Relaxed crystal structures

CaFeVO4 (P21/c), relaxed in r2SCAN+U:
{"group": "P2_1/c", "cell": {"a": 3.026, "b": 9.244, "c": 11.039, "beta": 105.2}, "sites": [["Ca", "4e", 0.1067, 0.2452, 0.3472], ["Fe", "4e", 0.3632, 0.0816, 0.6061], ["V", "4e", 0.1443, 0.5673, 0.3874], ["O", "4e", 0.0308, 0.524, 0.7811], ["O", "4e", 0.2695, 0.6187, 0.0237], ["O", "4e", 0.3127, 0.5803, 0.5717], ["O", "4e", 0.4278, 0.2074, 0.1657]]}

FeCrV2O8 (P1), relaxed in r2SCAN+U:
{"group": "P1", "cell": {"a": 2.929, "b": 4.576, "c": 9.184, "alpha": 89.94, "beta": 89.54, "gamma": 89.56}, "sites": [["Fe", "1a", 0, 0, 0], ["Cr", "1a", 0.5074, 0.5055, 0.225], ["V", "1a", 0.0885, 0.978, 0.4686], ["V", "1a", 0.5825, 0.4675, 0.7381], ["O", "1a", 0.0034, 0.312, 0.1346], ["O", "1a", 0.0057, 0.6759, 0.8123], ["O", "1a", 0.4817, 0.7983, 0.5746], ["O", "1a", 0.4853, 0.1945, 0.3839], ["O", "1a", 0.5028, 0.7951, 0.0751], ["O", "1a", 0.5098, 0.2033, 0.8659], ["O", "1a", 0.9695, 0.2903, 0.621], ["O", "1a", 0.9973, 0.7151, 0.3345]]}

FeVO4 (Pc), relaxed in r2SCAN+U:
{"group": "Pn", "cell": {"a": 2.946, "b": 9.257, "c": 4.605, "beta": 89.15}, "sites": [["Fe", "2a", 0, 0.8898, 0], ["V", "2a", 0.5864, 0.6332, 0.4557], ["O", "2a", 0.5032, 0.9678, 0.7895], ["O", "2a", 0.5008, 0.7642, 0.1936], ["O", "2a", -0.0046, 0.7106, 0.6604], ["O", "2a", 0.9608, 0.5215, 0.2699]]}

MnFeV2O8 (P1), relaxed in r2SCAN+U:
{"group": "P1", "cell": {"a": 2.94, "b": 9.039, "c": 4.521, "alpha": 91.86, "beta": 90.34, "gamma": 89.73}, "sites": [["Fe", "1a", 0, 0.892, 0], ["Mn", "1a", 0.4943, 0.1307, 0.5374], ["V", "1a", 0.5058, 0.6502, 0.4799], ["V", "1a", 0.1167, 0.3827, 1.0221], ["O", "1a", 0.4974, 0.9931, 0.8173], ["O", "1a", -0.0037, 0.0408, 0.3431], ["O", "1a", 0.5016, 0.7816, 0.2139], ["O", "1a", -0.0034, 0.2364, 0.7266], ["O", "1a", 1.0047, 0.724, 0.7044], ["O", "1a", 0.4902, 0.281, 0.2247], ["O", "1a", 1.0008, 0.5262, 0.312], ["O", "1a", 0.5107, 0.4742, 0.8304]]}

CoFeVO5 (Pnma), relaxed in r2SCAN+U:
{"group": "Pbnm", "cell": {"a": 8.078, "b": 8.207, "c": 6.168}, "sites": [["Fe", "4a", 0, 0, 0], ["Co", "4c", 0.1495, 0.3515, 0.25], ["V", "4c", 0.154, 0.3321, 0.75], ["O", "4c", 0.3563, 0.4062, 0.75], ["O", "4c", 0.3667, 0.4361, 0.25], ["O", "4c", 1.0281, 0.4912, 0.75], ["O", "8d", 0.1251, 0.2187, 0.5159]]}

MnFeVO5 (Pnma), relaxed in r2SCAN+U:
{"group": "Pbnm", "cell": {"a": 8.161, "b": 8.257, "c": 6.242}, "sites": [["Fe", "4a", 0, 0, 0], ["Mn", "4c", 0.1478, 0.3514, 0.25], ["V", "4c", 0.1597, 0.328, 0.75], ["O", "4c", 0.3603, 0.3996, 0.75], ["O", "4c", 0.3691, 0.4386, 0.25], ["O", "4c", 0.0359, 0.4877, 0.75], ["O", "8d", 0.1278, 0.2145, 0.5206]]}

CoFeVO5 (Cmc21), relaxed in r2SCAN+U:
{"group": "Cmc2_1", "cell": {"a": 6.182, "b": 16.417, "c": 8.053}, "sites": [["Fe", "8b", 0.2515, 0.8751, 0.5], ["Co", "4a", 0, 0.7995, 0.1548], ["Co", "4a", 0, 0.4487, 0.8501], ["V", "4a", 0, 0.2891, 0.1523], ["V", "4a", 0, 0.9589, 0.8518], ["O", "4a", 0, 0.3314, 0.3519], ["O", "4a", 0, 0.8387, 0.3763], ["O", "4a", 0, 0.3654, 0.0188], ["O", "8b", 0.2636, 0.7328, 0.1303], ["O", "4a", 0, 0.9203, 0.6518], ["O", "4a", 0, 0.4103, 0.6288], ["O", "4a", 0, 0.8805, 0.9818], ["O", "8b", 0.2363, 0.015, 0.8783]]}

MnFeVO5 (Cmc21), relaxed in r2SCAN+U:
{"group": "Cmc2_1", "cell": {"a": 6.232, "b": 16.604, "c": 8.129}, "sites": [["Fe", "8b", 0.2486, 0.8756, 0.5], ["Mn", "4a", 0, 0.7986, 0.1519], ["Mn", "4a", 0, 0.4472, 0.8514], ["V", "4a", 0, 0.2864, 0.1584], ["V", "4a", 0, 0.9603, 0.8469], ["O", "4a", 0, 0.3286, 0.3551], ["O", "4a", 0, 0.8388, 0.3755], ["O", "4a", 0, 0.3615, 0.0239], ["O", "8b", 0.2682, 0.7296, 0.135], ["O", "4a", 0, 0.9222, 0.6486], ["O", "4a", 0, 0.4109, 0.6229], ["O", "4a", 0, 0.8825, 0.9757], ["O", "8b", 0.2327, 0.0163, 0.8749]]}

CoMnFe2V2O10 (Pmc21), relaxed in r2SCAN+U:
{"group": "Pmc2_1", "cell": {"a": 6.228, "b": 8.261, "c": 8.054}, "sites": [["Fe", "4c", 0.2488, 0.2479, 0.5], ["Co", "2a", 0, 0.0946, 0.1547], ["Mn", "2b", 0.5, 0.4081, 0.8461], ["V", "2b", 0.5, 0.081, 0.1502], ["V", "2a", 0, 0.4147, 0.8521], ["O", "2b", 0.5, 0.1689, 0.3463], ["O", "2a", 0, 0.1659, 0.3785], ["O", "2b", 0.5, 0.2279, 0.0105], ["O", "4c", 0.2678, 0.9667, 0.1284], ["O", "2a", 0, 0.3268, 0.6556], ["O", "2b", 0.5, 0.3322, 0.6169], ["O", "2a", 0, 0.2695, 0.9944], ["O", "4c", 0.2257, 0.5353, 0.8736]]}

CdCoFe2V2O10 (Pmn21), relaxed in r2SCAN:
{"group": "Pmn2_1", "cell": {"a": 6.243, "b": 8.12, "c": 8.267}, "sites": [["Fe", "4b", 0.2496, 0.238, 0.5], ["Co", "2a", 0, 0.1144, 0.1477], ["Cd", "2a", 0, 0.6057, 0.3541], ["V", "2a", 0, 0.918, 0.6668], ["V", "2a", 0, 0.4265, 0.8392], ["O", "2a", 0, 0.8721, 0.8695], ["O", "2a", 0, 0.1796, 0.369], ["O", "2a", 0, 0.7382, 0.5736], ["O", "4b", 0.2623, 0.9789, 0.1228], ["O", "2a", 0, 0.3383, 0.6449], ["O", "2a", 0, 0.7002, 0.1188], ["O", "2a", 0, 0.2739, 0.9757], ["O", "4b", 0.2199, 0.5512, 0.8677]]}

CoFeVO5 (Pnma), relaxed in r2SCAN:
{"group": "Pbnm", "cell": {"a": 8.002, "b": 8.168, "c": 6.141}, "sites": [["Fe", "4a", 0, 0, 0], ["Co", "4c", 0.1515, 0.3503, 0.25], ["V", "4c", 0.15, 0.3325, 0.75], ["O", "4c", 0.3527, 0.4095, 0.75], ["O", "4c", 0.3674, 0.4337, 0.25], ["O", "4c", 0.0195, 0.4903, 0.75], ["O", "8d", 0.1243, 0.2188, 0.5121]]}

ZnCoFe2V2O10 (Pmn21), relaxed in r2SCAN:
{"group": "Pmn2_1", "cell": {"a": 6.145, "b": 8.185, "c": 8.029}, "sites": [["Fe", "4b", 0.2495, 0.2485, 0.5], ["Co", "2a", 0, 0.1021, 0.1498], ["Zn", "2a", 0, 0.5956, 0.3446], ["V", "2a", 0, 0.915, 0.6476], ["V", "2a", 0, 0.4175, 0.8476], ["O", "2a", 0, 0.8428, 0.8504], ["O", "2a", 0, 0.1845, 0.3645], ["O", "2a", 0, 0.7555, 0.521], ["O", "4b", 0.2629, 0.9715, 0.1208], ["O", "2a", 0, 0.3379, 0.6463], ["O", "2a", 0, 0.6889, 0.1277], ["O", "2a", 0, 0.2619, 0.9796], ["O", "4b", 0.2348, 0.5328, 0.8744]]}

ZnCoFe2V2O10 (Pmn21), relaxed in r2SCAN+U:
{"group": "Pmn2_1", "cell": {"a": 6.176, "b": 8.199, "c": 8.074}, "sites": [["Fe", "4b", 0.249, 0.2502, 0.5], ["Co", "2a", 0, 0.1004, 0.1495], ["Zn", "2a", 0, 0.5985, 0.346], ["V", "2a", 0, 0.9155, 0.6507], ["V", "2a", 0, 0.4169, 0.8467], ["O", "2a", 0, 0.842, 0.853], ["O", "2a", 0, 0.1873, 0.3659], ["O", "2a", 0, 0.7564, 0.5243], ["O", "4b", 0.2669, 0.9698, 0.1231], ["O", "2a", 0, 0.3418, 0.6447], ["O", "2a", 0, 0.6883, 0.1295], ["O", "2a", 0, 0.2587, 0.9732], ["O", "4b", 0.2344, 0.53, 0.8756]]}
